Relaxed point defects in Sc3V11C12 (R-3)

Each is one defect in a periodic cell, named by the atoms that it adds and removes. Nearby atoms may have rearranged, and its site needn't be the most stable one. Unless it was free, the lattice is the bulk crystal's, which may come from another functional.

One interstitial H atom (C24HSc6V22), relaxed in r2SCAN with the lattice free:
53
Lattice="0 0 7.4029 0 -9.1362 9.8705 7.9121 4.5681 9.8705" pbc="T T T"
V 0.007 -0.002 3.694
C 1.814 0.366 4.853
Sc 1.168 -1.386 6.087
V 3.374 0.555 6.265
C 0.602 -3.033 7.379
C 2.93 -1.003 7.412
H 0.007 -0.002 7.396
V 2.172 -2.639 8.526
V 0.007 -4.57 8.629
V 3.963 2.282 8.629
Sc 1.786 0.312 8.705
C 1.713 -4.233 9.855
C 1.229 -1.383 9.938
C 3.483 0.666 9.947
C 5.591 2.535 9.88
V 1.209 -5.944 10.994
V 0.717 -2.887 11
V 5.161 0.813 11.02
V 3.289 -4.058 11.175
V 2.861 -0.829 11.194
Sc 7.301 2.869 11.172
C 2.323 -2.678 12.247
C 2.818 -5.544 12.322
C 4.525 -0.64 12.339
C 0.592 -7.389 12.406
C 6.759 1.222 12.415
V 2.151 -7.08 13.468
V 6.047 -0.304 13.487
V 1.879 -4.267 13.642
V 3.963 -2.286 13.565
V 5.775 2.509 13.661
C 1.167 -5.794 14.714
C 7.334 2.818 14.724
C 3.401 -3.932 14.79
C 5.108 0.973 14.807
C 5.603 -1.893 14.883
V 5.065 -3.742 15.936
Sc 0.625 -7.441 15.957
V 4.637 -0.513 15.955
V 2.765 -5.384 16.11
V 7.209 -1.685 16.129
V 6.717 1.372 16.135
C 2.335 -7.107 17.249
C 4.443 -5.237 17.182
C 6.697 -3.189 17.191
C 6.213 -0.338 17.275
Sc 6.14 -4.883 18.425
V 5.754 -1.932 18.603
C 4.996 -3.569 19.717
C 7.324 -1.538 19.751
V 4.552 -5.126 20.865
Sc 6.758 -3.186 21.043
C 6.112 -4.937 22.276
